Relaxed structures: Pna21 BiInO3(010) on R-3 Ba2BiSbO6(10-14)

1 cell of BiInO3(010) on 1 of Ba2BiSbO6(10-14), with [100] along [1-210]; the film is strained by +2.6% and +1.6% in the plane and −1.5% along its normal. The learned potential PET-MAD placed the film on the substrate, for up to three pairs of terminations. DFT then relaxed up to 6 Å on each side of the interface, with the rest of the substrate held and the rest of the film rigid, and the same atoms of each slab alone.

The interface (12 Ba, 20 Bi, 14 In, 78 O and 6 Sb atoms), relaxed in r2SCAN+rVV10:
130
Lattice="6.0659 0 0 0 8.5422 0 0 0 50.4" pbc="T T F"
O 5.396 4.119 6.894
O 1.695 8.339 6.938
Bi 3.547 4.129 7.737
Ba 0.396 2.036 7.977
Ba 0.324 6.267 7.979
O 3.193 1.845 8.168
O 3.432 6.407 8.16
Sb 3.156 8.389 8.153
O 5.016 8.485 8.77
O 4.513 4.008 9.655
O 1.39 4.275 9.662
O 2.099 8.314 9.789
Ba 3.041 2.074 11.008
O 0.227 2.156 11.027
Sb 6.047 4.146 11.005
Ba 3.047 6.1 11.009
O 5.822 6.135 11.047
Bi 0.089 8.407 11.037
O 4.528 3.924 12.29
O 1.783 8.226 12.492
O 1.25 4.332 12.575
O 4.571 0.093 12.778
O 2.745 1.868 14.017
Ba 0 2.033 14.028
Bi 3.033 4.162 14.037
Ba 0 6.291 14.047
Sb 3.033 8.433 14.037
O 3.321 6.456 14.058
O 1.495 8.231 15.297
O 4.816 3.991 15.499
O 4.283 0.098 15.582
O 1.538 4.4 15.785
Sb 0 4.198 17.044
O 5.778 6.175 17.024
Ba 3.033 6.34 17.035
Bi 0 8.469 17.044
Ba 3.033 2.056 17.054
O 0.288 2.221 17.065
O 4.528 3.996 18.304
O 1.783 8.299 18.506
O 1.25 4.405 18.589
O 4.571 0.165 18.792
O 2.778 1.994 19.885
Sb 3.045 -0.001 20.045
Ba 0 6.449 20.04
Ba 0.008 2.095 20.068
Bi 3.029 4.186 20.053
O 3.285 6.557 20.133
O 1.573 8.49 21.347
O 4.4 0.291 21.475
O 4.693 3.889 21.688
O 1.426 4.069 21.906
O 5.939 6.239 22.719
Ba 2.837 6.364 22.94
Ba 2.971 2.067 23.021
Sb 5.967 4.286 23.183
Bi 5.858 8.442 23.191
O 6.018 2.36 23.702
O 4.027 8.274 24.267
O 4.369 4.693 24.364
O 1.167 4.757 24.732
O 1.08 8.526 25.138
O 2.668 2.205 25.633
Bi 0.469 1.865 26.043
In 2.972 4.236 25.99
In 3.05 0 26.093
Bi 5.596 6.06 26.083
O 3.307 6.407 26.578
O 4.98 4.214 26.988
O 4.783 0.622 27.174
O 1.706 0.652 27.745
O 1.897 4.27 27.852
O 0.187 6.459 28.221
Bi 3.382 1.859 28.817
Bi 2.564 6.11 28.767
In 6.004 8.505 28.808
In 5.979 4.247 28.856
O 5.702 2.208 29.445
O 3.973 8.507 29.717
O 4.17 4.924 29.877
O 1.176 4.923 30.502
O 0.951 8.511 30.68
O 2.684 2.215 30.965
Bi 0.321 1.871 31.565
In 2.966 4.263 31.561
Bi 5.616 6.143 31.59
In 2.975 8.534 31.591
O 3.258 6.486 32.187
O 4.991 4.238 32.473
O 4.767 0.65 32.648
O 1.731 0.652 33.267
O 1.955 4.239 33.447
O 0.223 6.483 33.733
Bi 2.582 6.144 34.331
In 6.007 8.533 34.327
Bi 3.353 1.872 34.357
In 5.998 4.261 34.361
O 5.713 2.211 34.954
O 3.982 8.508 35.236
O 4.208 4.924 35.416
O 1.176 4.923 36.036
O 0.951 8.511 36.213
O 2.684 2.215 36.498
Bi 0.321 1.871 37.099
In 2.966 4.263 37.094
Bi 5.616 6.143 37.124
In 2.975 8.534 37.125
O 3.258 6.486 37.721
O 4.991 4.238 38.007
O 4.767 0.65 38.182
O 1.651 0.654 38.796
O 1.958 4.23 38.994
O 0.258 6.515 39.221
Bi 3.284 1.901 39.797
Bi 2.538 6.245 39.817
In 6.003 4.202 39.892
In 5.945 8.527 39.932
O 5.55 2.181 40.645
O 3.838 8.438 40.555
O 4.313 5.068 40.902
O 0.985 4.832 41.623
O 2.502 2.174 41.813
O 0.772 8.437 41.892
In 2.811 4.192 42.37
In 2.816 8.461 42.439
Bi 5.901 1.842 42.808
Bi 5.28 5.897 42.784
O 3.127 6.38 42.873
O 4.623 3.96 43.387
O 4.418 0.605 43.489

The strained slab of Pna21 BiInO3(010) alone (14 Bi, 14 In and 42 O atoms), relaxed in r2SCAN+rVV10:
70
Lattice="6.0659 0 0 0 8.5422 0 0 0 32" pbc="T T F"
O 1.53 4.895 6.856
O 1.317 8.235 6.963
O 2.811 2.111 7.452
Bi 0.048 6.125 7.545
Bi 0.668 1.627 7.565
In 3.122 4.192 7.909
In 3.135 8.466 7.978
O 5.165 4.179 8.461
O 3.43 6.448 8.528
O 4.965 0.556 8.718
O 1.641 0.798 9.443
O 0.386 6.457 9.697
O 2.092 4.177 9.78
In 6.064 4.26 10.414
Bi 3.41 1.978 10.541
Bi 2.662 6.17 10.541
In 6.009 8.483 10.451
O 5.685 2.242 11.121
O 3.987 8.517 11.348
O 4.286 4.926 11.539
O 1.177 4.926 12.158
O 0.952 8.514 12.335
O 2.685 2.218 12.62
Bi 0.321 1.874 13.221
In 2.967 4.266 13.216
Bi 5.617 6.146 13.246
In 2.976 8.538 13.247
O 3.258 6.489 13.843
O 4.992 4.241 14.129
O 4.768 0.653 14.304
O 1.731 0.655 14.922
O 1.955 4.242 15.103
O 0.224 6.487 15.389
Bi 3.354 1.875 16.013
In 5.998 4.264 16.017
Bi 2.583 6.147 15.987
In 6.007 8.536 15.982
O 5.713 2.215 16.61
O 3.982 8.511 16.892
O 4.209 4.927 17.072
O 1.177 4.926 17.692
O 0.952 8.514 17.869
O 2.685 2.218 18.154
Bi 0.321 1.874 18.755
In 2.967 4.266 18.75
Bi 5.617 6.146 18.78
In 2.976 8.538 18.781
O 3.258 6.489 19.377
O 4.992 4.241 19.662
O 4.768 0.653 19.838
O 1.651 0.657 20.452
O 1.958 4.233 20.649
O 0.258 6.518 20.877
Bi 3.285 1.905 21.453
In 6.003 4.205 21.548
Bi 2.539 6.248 21.473
In 5.945 8.53 21.588
O 3.838 8.441 22.21
O 5.55 2.184 22.301
O 4.314 5.071 22.558
O 0.986 4.835 23.278
O 2.503 2.177 23.469
O 0.773 8.44 23.548
In 2.812 4.195 24.026
In 2.817 8.464 24.095
Bi 5.281 5.9 24.439
Bi 5.901 1.845 24.464
O 3.127 6.383 24.529
O 4.624 3.963 25.043
O 4.419 0.608 25.145

The interface (12 Ba, 20 Bi, 14 In, 78 O and 6 Sb atoms), relaxed in r2SCAN+rVV10:
130
Lattice="6.0659 0 0 0 8.5422 0 0 0 50.4" pbc="T T F"
O 0.736 4.128 6.942
O 4.372 8.415 6.965
Bi 2.575 4.116 7.809
Ba 5.756 1.985 7.934
Ba 5.702 6.211 7.971
O 2.7 1.833 8.186
O 2.851 6.399 8.214
Sb 2.926 8.392 8.192
O 1.05 8.336 8.765
O 4.803 3.992 9.485
O 1.66 4.204 9.789
O 3.954 8.436 9.851
Ba 2.998 2.089 11.029
Sb 6.058 4.117 10.971
Ba 3.03 6.146 11.035
O 5.865 6.109 10.98
Bi 6.021 8.407 11.011
O 0.227 2.135 11.052
O 4.528 3.924 12.258
O 1.25 4.332 12.544
O 1.783 8.226 12.461
O 4.571 0.093 12.746
O 2.745 1.868 13.985
Ba 0 2.033 13.996
Bi 3.033 4.162 14.006
Ba 0 6.291 14.015
O 3.321 6.456 14.026
Sb 3.033 8.433 14.006
O 1.495 8.231 15.265
O 4.816 3.991 15.468
O 4.283 0.098 15.551
O 1.538 4.4 15.753
Ba 3.033 2.056 17.022
O 0.288 2.221 17.033
Sb 0 4.198 17.013
O 5.778 6.175 16.992
Ba 3.033 6.34 17.003
Bi 0 8.469 17.013
O 4.528 3.996 18.272
O 1.783 8.299 18.475
O 1.25 4.405 18.558
O 4.571 0.165 18.76
O 3.267 6.456 19.864
Ba 6.058 2.071 20
Bi 2.981 4.265 20.024
Ba 6.018 6.378 20.025
Sb 3.027 8.457 20.016
O 2.778 1.898 20.075
O 1.476 8.206 21.243
O 4.294 8.474 21.52
O 1.401 4.57 21.688
O 4.67 4.418 21.829
O 0.093 2.234 22.686
Ba 3.208 2.132 22.91
Ba 3.064 6.422 22.968
Bi 0.167 0.032 23.135
Sb 0.08 4.189 23.149
O 0.037 6.114 23.664
O 2.033 0.187 24.181
O 1.652 3.765 24.351
O 4.86 3.727 24.68
O 4.968 8.489 25.08
O 3.373 6.273 25.583
In 3.066 4.245 25.949
Bi 0.444 2.418 26.041
Bi 5.574 6.611 25.994
In 2.988 8.474 26.027
O 2.728 2.065 26.524
O 1.058 4.262 26.951
O 1.256 7.861 27.117
O 4.33 7.833 27.69
O 4.141 4.205 27.805
O 5.85 2.018 28.186
Bi 3.475 2.363 28.719
In 0.059 4.231 28.814
Bi 2.658 6.624 28.765
In 0.032 8.513 28.758
O 0.335 6.272 29.395
O 2.064 8.514 29.667
O 1.867 3.55 29.831
O 4.858 3.554 30.454
O 5.083 8.508 30.631
O 3.35 6.262 30.916
Bi 0.418 2.334 31.542
In 3.068 4.214 31.512
Bi 5.714 6.606 31.517
In 3.059 8.485 31.543
O 2.777 1.991 32.139
O 1.044 4.239 32.425
O 1.267 7.827 32.6
O 4.304 7.825 33.218
O 4.08 4.237 33.399
O 5.811 1.993 33.685
Bi 3.452 2.333 34.283
In 0.036 4.216 34.313
Bi 2.681 6.604 34.309
In 0.028 8.487 34.278
O 0.322 6.266 34.906
O 2.053 8.511 35.187
O 1.826 3.553 35.368
O 4.858 3.554 35.987
O 5.083 8.508 36.165
O 3.35 6.262 36.45
In 3.068 4.214 37.046
Bi 0.418 2.334 37.076
Bi 5.714 6.606 37.05
In 3.059 8.485 37.077
O 2.777 1.991 37.673
O 1.044 4.239 37.958
O 1.267 7.827 38.133
O 4.384 7.823 38.748
O 4.077 4.247 38.945
O 5.777 1.962 39.172
Bi 2.75 6.575 39.749
Bi 3.496 2.232 39.768
In 0.032 4.274 39.844
In 0.09 8.492 39.884
O 2.197 0.039 40.506
O 0.485 6.296 40.597
O 1.721 3.409 40.854
O 5.049 3.645 41.574
O 5.262 0.04 41.844
O 3.532 6.303 41.765
In 3.223 4.285 42.322
In 3.218 0.016 42.391
Bi 0.754 2.58 42.735
O 2.908 2.097 42.825
Bi 0.134 6.635 42.76
O 1.411 4.517 43.338
O 1.616 7.872 43.441
